Relaxed surfaces of Co6Pt18BP3 (Pmmm)

Miller indices refer to the conventional cell with roughly a = 7.7 Å, b = 7.7 Å, c = 6.8 Å. A slab's termination, or an adsorbate's site, needn't be the most stable one. Unless it was free, the lattice is the bulk crystal's, which may come from another functional.

A (001) slab (2 B, 12 Co, 6 P and 36 Pt atoms, net moment 32.9 μB), relaxed in r2SCAN with the first 31 atoms held:
56
Lattice="7.6568 0 0 0 7.7542 0 0 0 27.7802" pbc="T T F"
P 3.828 0 5.884
P 3.828 3.877 6.045
B 0 0 6.825
Pt 1.954 0 7.263
Pt 5.703 0 7.263
Pt 3.828 1.944 7.283
Pt 0 2.021 7.347
Pt 0 5.734 7.347
Pt 3.828 5.81 7.283
Pt 1.883 3.877 7.387
Pt 5.774 3.877 7.387
Co 1.908 1.972 9.238
Co 5.749 1.972 9.238
Co 3.828 3.877 9.231
Co 1.908 5.783 9.238
Co 5.749 5.783 9.238
Pt 0 0 9.258
Pt 3.828 0 9.269
Co 0 3.877 9.273
Pt 1.908 3.877 11.115
Pt 5.748 3.877 11.115
Pt 0 1.937 11.216
Pt 3.828 1.961 11.168
Pt 0 5.817 11.216
Pt 3.828 5.793 11.168
Pt 1.874 0 11.253
Pt 5.783 0 11.253
B 0 0 12.64
P 3.828 0 12.64
P 0 3.877 12.64
P 3.828 3.877 12.64
Pt 1.853 0 14.013
Pt 5.804 0 14.013
Pt 0 1.96 14.077
Pt 3.828 1.966 14.092
Pt 0 5.794 14.077
Pt 3.828 5.788 14.092
Pt 1.905 3.877 14.188
Pt 5.752 3.877 14.188
Pt 0 0 16.018
Pt 3.828 0 15.976
Co 3.828 3.877 16.044
Co 1.911 1.945 16.053
Co 5.746 1.945 16.053
Co 0 3.877 16.098
Co 1.911 5.809 16.053
Co 5.746 5.809 16.053
Pt 3.828 1.969 17.823
Pt 3.828 5.786 17.823
Pt 1.938 0 17.876
Pt 5.719 0 17.876
Pt 0 1.912 17.944
Pt 1.981 3.877 17.916
Pt 5.676 3.877 17.916
Pt 0 5.843 17.944
P 0 3.877 19.143

A (001) slab with H2O added as an adsorbate (2 B, 12 Co, 2 H, 1 O, 6 P and 36 Pt atoms, net moment 33 μB), relaxed in r2SCAN with the first 29 atoms held:
59
Lattice="7.6568 0 0 0 7.7542 0 0 0 27.7802" pbc="T T F"
P 0 3.877 6.135
Pt 0 1.914 7.337
Pt 0 5.841 7.337
Pt 1.935 0 7.401
Pt 5.721 0 7.401
Pt 1.979 3.877 7.366
Pt 5.678 3.877 7.366
Pt 3.828 1.972 7.455
Pt 3.828 5.783 7.455
Co 1.907 1.949 9.228
Co 5.749 1.949 9.228
Co 0 3.877 9.195
Co 3.828 3.877 9.238
Co 1.907 5.805 9.228
Co 5.749 5.805 9.228
Pt 0 0 9.26
Pt 3.828 0 9.289
Pt 1.908 3.877 11.115
Pt 5.748 3.877 11.115
Pt 0 1.937 11.216
Pt 3.828 1.961 11.168
Pt 0 5.817 11.216
Pt 3.828 5.793 11.168
Pt 1.874 0 11.253
Pt 5.783 0 11.253
B 0 0 12.64
P 3.828 0 12.64
P 0 3.877 12.64
P 3.828 3.877 12.64
Pt 1.879 0.001 14.009
Pt 5.779 0.003 14.008
Pt 7.656 1.94 14.079
Pt 3.829 1.972 14.125
Pt 0.002 5.818 14.072
Pt 3.829 5.786 14.126
Pt 1.909 3.881 14.169
Pt 5.748 3.878 14.167
Pt 3.832 0.001 16.014
Co 1.909 1.963 16.041
Co 5.757 1.968 16.042
Co 7.656 3.887 16.011
Co 1.898 5.789 16.045
Co 5.752 5.796 16.045
Pt -0.001 7.751 16.009
Co 3.829 3.882 16.051
Pt 7.656 1.979 17.917
Pt 1.866 3.881 17.888
Pt 5.792 3.88 17.887
Pt 0.003 5.782 17.94
Pt 1.901 0.004 18.02
Pt 5.758 0.004 18.027
Pt 3.831 1.94 17.982
Pt 3.828 5.821 17.986
B 0.001 7.753 18.873
P 3.829 3.88 19.215
P 3.828 0.003 19.344
O 0.021 0.09 20.495
H 0.859 0.52 20.738
H 6.938 0.664 20.759

A (001) slab with H2O added as an adsorbate (2 B, 12 Co, 2 H, 1 O, 6 P and 36 Pt atoms, net moment 33 μB), relaxed in r2SCAN with the first 31 atoms held:
59
Lattice="7.6568 0 0 0 7.7542 0 0 0 27.7802" pbc="T T F"
P 3.828 0 5.884
P 3.828 3.877 6.045
B 0 0 6.825
Pt 1.954 0 7.263
Pt 5.703 0 7.263
Pt 3.828 1.944 7.283
Pt 0 2.021 7.347
Pt 0 5.734 7.347
Pt 3.828 5.81 7.283
Pt 1.883 3.877 7.387
Pt 5.774 3.877 7.387
Co 1.908 1.972 9.238
Co 5.749 1.972 9.238
Co 3.828 3.877 9.231
Co 1.908 5.783 9.238
Co 5.749 5.783 9.238
Pt 0 0 9.258
Pt 3.828 0 9.269
Co 0 3.877 9.273
Pt 1.908 3.877 11.115
Pt 5.748 3.877 11.115
Pt 0 1.937 11.216
Pt 3.828 1.961 11.168
Pt 0 5.817 11.216
Pt 3.828 5.793 11.168
Pt 1.874 0 11.253
Pt 5.783 0 11.253
B 0 0 12.64
P 3.828 0 12.64
P 0 3.877 12.64
P 3.828 3.877 12.64
Pt 1.854 0 14.002
Pt 5.808 0 14.031
Pt -0.001 1.96 14.073
Pt 3.828 1.963 14.089
Pt -0.001 5.794 14.073
Pt 3.828 5.791 14.089
Pt 1.906 3.877 14.191
Pt 5.749 3.877 14.181
Pt 0.046 0 16.023
Pt 3.795 0 15.98
Co 5.749 1.936 16.041
Co 3.823 3.877 16.032
Co 5.749 5.818 16.041
Co 1.897 1.94 16.054
Co 7.648 3.877 16.093
Co 1.897 5.814 16.054
Pt 3.825 1.974 17.802
Pt 3.825 5.78 17.802
Pt 5.712 0 17.854
Pt 7.633 1.921 17.943
Pt 1.972 3.877 17.913
Pt 5.665 3.877 17.904
Pt 7.633 5.833 17.943
Pt 1.895 0 17.95
P 7.646 3.877 19.147
O 2.504 0 20.298
H 3.099 0.763 20.298
H 3.099 6.991 20.298

A (001) slab with NH3 added as an adsorbate (2 B, 12 Co, 3 H, 1 N, 6 P and 36 Pt atoms, net moment 33 μB), relaxed in r2SCAN with the first 29 atoms held:
60
Lattice="7.6568 0 0 0 7.7542 0 0 0 27.7802" pbc="T T F"
P 0 3.877 6.135
Pt 0 1.914 7.337
Pt 0 5.841 7.337
Pt 1.935 0 7.401
Pt 5.721 0 7.401
Pt 1.979 3.877 7.366
Pt 5.678 3.877 7.366
Pt 3.828 1.972 7.455
Pt 3.828 5.783 7.455
Co 1.907 1.949 9.228
Co 5.749 1.949 9.228
Co 0 3.877 9.195
Co 3.828 3.877 9.238
Co 1.907 5.805 9.228
Co 5.749 5.805 9.228
Pt 0 0 9.26
Pt 3.828 0 9.289
Pt 1.908 3.877 11.115
Pt 5.748 3.877 11.115
Pt 0 1.937 11.216
Pt 3.828 1.961 11.168
Pt 0 5.817 11.216
Pt 3.828 5.793 11.168
Pt 1.874 0 11.253
Pt 5.783 0 11.253
B 0 0 12.64
P 3.828 0 12.64
P 0 3.877 12.64
P 3.828 3.877 12.64
Pt 1.878 0 14.007
Pt 5.779 0 14.007
Pt 0 1.938 14.074
Pt 3.828 1.973 14.125
Pt 0 5.817 14.073
Pt 3.828 5.782 14.124
Pt 1.906 3.877 14.171
Pt 5.751 3.877 14.171
Pt 0 0 16.01
Pt 3.828 0 16.007
Co 1.902 1.96 16.044
Co 5.755 1.96 16.044
Co 0 3.879 16.012
Co 1.903 5.793 16.043
Co 5.754 5.793 16.043
Co 3.828 3.876 16.052
Pt 0 1.968 17.939
Pt 1.859 3.876 17.893
Pt 5.798 3.876 17.893
Pt 0 5.784 17.935
Pt 3.828 1.939 17.979
Pt 3.828 5.813 17.978
Pt 1.899 7.752 18.013
Pt 5.758 7.752 18.013
B 0 0.007 18.915
P 3.828 3.876 19.216
P 3.828 7.752 19.332
N 0 7.751 20.527
H 0 6.785 20.849
H 0.834 0.461 20.882
H 6.823 0.461 20.882

A (001) slab (2 B, 12 Co, 6 P and 36 Pt atoms, net moment 33 μB), relaxed in r2SCAN with the first 29 atoms held:
56
Lattice="7.6568 0 0 0 7.7542 0 0 0 27.7802" pbc="T T F"
P 0 3.877 6.135
Pt 0 1.914 7.337
Pt 0 5.841 7.337
Pt 1.935 0 7.401
Pt 5.721 0 7.401
Pt 1.979 3.877 7.366
Pt 5.678 3.877 7.366
Pt 3.828 1.972 7.455
Pt 3.828 5.783 7.455
Co 1.907 1.949 9.228
Co 5.749 1.949 9.228
Co 0 3.877 9.195
Co 3.828 3.877 9.238
Co 1.907 5.805 9.228
Co 5.749 5.805 9.228
Pt 0 0 9.26
Pt 3.828 0 9.289
Pt 1.908 3.877 11.115
Pt 5.748 3.877 11.115
Pt 0 1.937 11.216
Pt 3.828 1.961 11.168
Pt 0 5.817 11.216
Pt 3.828 5.793 11.168
Pt 1.874 0 11.253
Pt 5.783 0 11.253
B 0 0 12.64
P 3.828 0 12.64
P 0 3.877 12.64
P 3.828 3.877 12.64
Pt 1.88 0 14.014
Pt 5.777 0 14.014
Pt 0 1.933 14.078
Pt 3.828 1.973 14.12
Pt 0 5.82 14.078
Pt 3.828 5.78 14.12
Pt 1.903 3.877 14.162
Pt 5.753 3.877 14.162
Pt 0 0 16.022
Pt 3.828 -0.001 16.008
Co 1.908 1.973 16.042
Co 5.749 1.973 16.042
Co 0 3.877 16.011
Co 1.908 5.781 16.042
Co 5.749 5.781 16.042
Co 3.828 3.877 16.051
Pt 0 2.019 17.934
Pt 1.882 3.877 17.894
Pt 5.775 3.877 17.894
Pt 0 5.734 17.934
Pt 1.953 0 18.015
Pt 5.703 0 18.015
Pt 3.828 1.943 17.996
Pt 3.828 5.81 17.996
B 0 -0.001 18.459
P 3.828 3.877 19.233
P 3.828 7.753 19.396
